Relaxed point defects in Sc5GeTe4 (I4/m)

Each is one defect in a periodic cell, named by the atoms that it adds and removes. Nearby atoms may have rearranged, and its site needn't be the most stable one. Unless it was free, the lattice is the bulk crystal's, which may come from another functional.

One Sc vacancy (Ge5Sc24Te20), relaxed in r2SCAN:
49
Lattice="-4.6192 -4.6192 -8.6948 0 9.2385 -5.7966 9.2385 -9.2385 0" pbc="T T T"
Sc 2.116 -5.493 -11.596
Ge 4.622 -4.632 -11.592
Te 0.875 -2.811 -11.59
Sc 3.788 -2.106 -11.611
Sc -0.018 0 -11.57
Sc -3.751 2.082 -11.562
Te -0.866 2.819 -11.582
Te -2.803 -0.868 -11.534
Te 3.715 -11.059 -8.696
Ge 0 -9.218 -8.684
Sc 2.536 -8.38 -8.703
Te 5.493 -7.461 -8.696
Sc -0.894 -6.698 -8.691
Te 1.803 -5.49 -8.692
Sc 4.629 -4.662 -8.694
Sc -4.609 -4.607 -8.693
Te -1.814 -3.766 -8.694
Sc 0.841 -2.492 -8.692
Te 3.748 -1.826 -8.699
Sc 6.72 -0.873 -8.744
Ge 0.011 -0.001 -8.694
Sc 2.543 0.881 -8.69
Sc -0.874 2.471 -8.69
Te 1.8 3.758 -8.674
Te -1.803 5.48 -8.706
Te 6.437 -10.11 -5.854
Te 2.804 -8.38 -5.794
Sc 5.483 -7.159 -5.831
Sc 2.115 -5.494 -5.787
Ge 4.62 -4.64 -5.795
Sc 7.113 -3.759 -5.805
Sc -2.121 -3.73 -5.824
Te 0.868 -2.814 -5.796
Sc 3.763 -2.134 -5.799
Te 6.427 -0.867 -5.811
Sc -0.017 -0.005 -5.825
Te 2.81 0.862 -5.784
Sc 5.485 2.126 -5.799
Te -0.866 2.811 -5.795
Te 0.849 6.425 -5.787
Sc 2.109 3.76 -5.744
Te 5.491 -7.428 -2.91
Sc 8.398 -6.712 -2.885
Sc 4.615 -4.612 -2.891
Te 7.423 -3.757 -2.909
Sc 0.871 -2.497 -2.895
Te 3.753 -1.796 -2.903
Ge -0.006 0.003 -2.91
Sc 2.497 0.897 -2.864

One Te vacancy (Ge5Sc25Te19), relaxed in r2SCAN:
49
Lattice="-4.6192 -4.6192 -8.6948 0 9.2385 -5.7966 9.2385 -9.2385 0" pbc="T T T"
Sc 2.133 -5.502 -11.579
Ge 4.63 -4.651 -11.57
Te 0.86 -2.816 -11.609
Sc 3.756 -2.143 -11.598
Te -2.827 -0.844 -11.577
Sc -0.008 0.014 -11.564
Te -0.854 2.827 -11.582
Sc -3.723 2.075 -11.493
Sc 4.611 -13.831 -8.676
Te 3.767 -10.992 -8.699
Ge 0.005 -9.217 -8.695
Sc 2.493 -8.34 -8.694
Sc -0.881 -6.713 -8.678
Te 1.801 -5.472 -8.692
Sc 4.641 -4.691 -8.687
Te -1.82 -3.698 -8.69
Sc 0.866 -2.485 -8.697
Te 3.763 -1.851 -8.695
Sc 6.727 -0.88 -8.703
Sc -2.535 -0.788 -8.695
Ge -0.009 0.025 -8.697
Sc 2.513 0.854 -8.71
Sc -1.002 2.512 -8.694
Te 1.764 3.734 -8.691
Te -1.812 5.479 -8.687
Sc 5.524 -7.169 -5.891
Te 6.415 -10.095 -5.813
Te 2.834 -8.389 -5.819
Sc 2.143 -5.507 -5.802
Ge 4.639 -4.656 -5.81
Sc -2.126 -3.756 -5.783
Sc 7.13 -3.763 -5.795
Te 0.869 -2.815 -5.784
Sc 3.771 -2.148 -5.79
Te 6.422 -0.858 -5.793
Sc -0.014 0.011 -5.827
Te 2.819 0.86 -5.802
Sc 5.496 2.133 -5.833
Te -0.848 2.819 -5.8
Sc 2.129 3.764 -5.786
Te 0.857 6.443 -5.735
Te 5.474 -7.432 -2.954
Sc 8.354 -6.738 -2.909
Sc 4.605 -4.619 -2.917
Te 7.441 -3.758 -2.877
Sc 0.852 -2.512 -2.86
Te 3.742 -1.797 -2.893
Ge -0.009 -0.002 -2.899
Sc 2.481 0.888 -2.895
